Relaxed crystal structures

La8Ni4Br7 (C2/m), relaxed in r2SCAN:
{"group": "C2/m", "cell": {"a": 29.667, "b": 4.038, "c": 8.816, "beta": 93.27}, "sites": [["La", "4i", 0.0976, 0, 0.8537], ["La", "4i", 0.123, 0, 0.4433], ["La", "4i", 0.2917, 0, 0.2841], ["La", "4i", 0.49, 0, 0.6897], ["Ni", "4i", 0.0403, 0, 0.5584], ["Ni", "4i", 0.4001, 0, 0.3582], ["Br", "2a", 0, 0, 0], ["Br", "4i", 0.1983, 0, 0.975], ["Br", "4i", 0.2876, 0, 0.6369], ["Br", "4i", 0.3971, 0, 0.8487]]}

La8Ni8I3 (P-6m2), relaxed in r2SCAN:
{"group": "P-6m2", "cell": {"a": 8.22, "c": 8.842}, "sites": [["La", "6n", 0.1663, 0.8337, 0.2075], ["La", "2i", "2/3", "1/3", 0.2075], ["Ni", "1a", 0, 0, 0], ["Ni", "3j", 0.5009, 0.4991, 0], ["Ni", "3j", 0.8338, 0.1662, 0], ["Ni", "1c", "1/3", "2/3", 0], ["I", "3k", 0.4994, 0.5006, 0.5]]}

Ca3La8Ni8 (R-3m), relaxed in r2SCAN:
{"group": "R-3m", "cell": {"a": 8.106, "c": 31.249}, "sites": [["La", "6c", 0, 0, 0.0597], ["La", "18h", 0.5006, 0.4994, 0.0597], ["Ni", "6c", 0, 0, 0.3343], ["Ni", "18h", 0.8321, 0.1679, -0.0005], ["Ca", "9d", 0.5, 0, 0.5]]}

CaLa2Ni2 (R-3m), relaxed in r2SCAN:
{"group": "R-3m", "cell": {"a": 4.048, "c": 31.631}, "sites": [["La", "6c", 0, 0, 0.0595], ["Ni", "6c", 0, 0, 0.3331], ["Ca", "3b", 0, 0, 0.5]]}

La8Ni5Al3I3 (P-6m2), relaxed in r2SCAN:
{"group": "P-6m2", "cell": {"a": 8.587, "c": 8.834}, "sites": [["La", "6n", 0.1767, 0.8233, 0.2015], ["La", "2i", "2/3", "1/3", 0.209], ["Ni", "1a", 0, 0, 0], ["Ni", "3j", 0.5025, 0.4975, 0], ["Al", "3j", 0.8352, 0.1648, 0], ["Ni", "1c", "1/3", "2/3", 0], ["I", "3k", 0.4991, 0.5009, 0.5]]}

La8Ni4Al4I3 (P-6m2), relaxed in r2SCAN:
{"group": "P-6m2", "cell": {"a": 8.785, "c": 8.72}, "sites": [["La", "6n", 0.1853, 0.8147, 0.1975], ["La", "2i", "2/3", "1/3", 0.2133], ["Al", "1a", 0, 0, 0], ["Ni", "3j", 0.5048, 0.4952, 0], ["Al", "3j", 0.8294, 0.1706, 0], ["Ni", "1c", "1/3", "2/3", 0], ["I", "3k", 0.4984, 0.5016, 0.5]]}

La8Ni4Al4I3 (P-6m2), relaxed in PBE:
{"group": "P-6m2", "cell": {"a": 8.794, "c": 8.753}, "sites": [["La", "6n", 0.1848, 0.8152, 0.1987], ["La", "2i", "2/3", "1/3", 0.2133], ["Al", "1a", 0, 0, 0], ["Ni", "3j", 0.5048, 0.4952, 0], ["Al", "3j", 0.8296, 0.1704, 0], ["Ni", "1c", "1/3", "2/3", 0], ["I", "3k", 0.4982, 0.5018, 0.5]]}

La8Ni4Ga4I3 (P-6m2), relaxed in r2SCAN:
{"group": "P-6m2", "cell": {"a": 8.69, "c": 8.693}, "sites": [["La", "6n", 0.183, 0.817, 0.1978], ["La", "2i", "2/3", "1/3", 0.2079], ["Ga", "1a", 0, 0, 0], ["Ni", "3j", 0.5041, 0.4959, 0], ["Ga", "3j", 0.8311, 0.1689, 0], ["Ni", "1c", "1/3", "2/3", 0], ["I", "3k", 0.4985, 0.5015, 0.5]]}

La2NiGaI (P-6m2), relaxed in r2SCAN:
{"group": "P-6m2", "cell": {"a": 4.33, "c": 8.612}, "sites": [["La", "2g", 0, 0, 0.2049], ["Ni", "1c", "1/3", "2/3", 0], ["Ga", "1e", "2/3", "1/3", 0], ["I", "1d", "1/3", "2/3", 0.5]]}

La2NiAlI (P-6m2), relaxed in r2SCAN:
{"group": "P-6m2", "cell": {"a": 4.356, "c": 8.675}, "sites": [["La", "2g", 0, 0, 0.2082], ["Ni", "1c", "1/3", "2/3", 0], ["Al", "1e", "2/3", "1/3", 0], ["I", "1d", "1/3", "2/3", 0.5]]}

La2NiAlI (P63/mmc), no spin, relaxed in r2SCAN:
{"group": "P6_3/mmc", "cell": {"a": 4.362, "c": 17.32}, "sites": [["La", "4f", "1/3", "2/3", 0.1458], ["Ni", "2b", 0, 0, 0.25], ["Al", "2d", "1/3", "2/3", 0.75], ["I", "2a", 0, 0, 0]]}
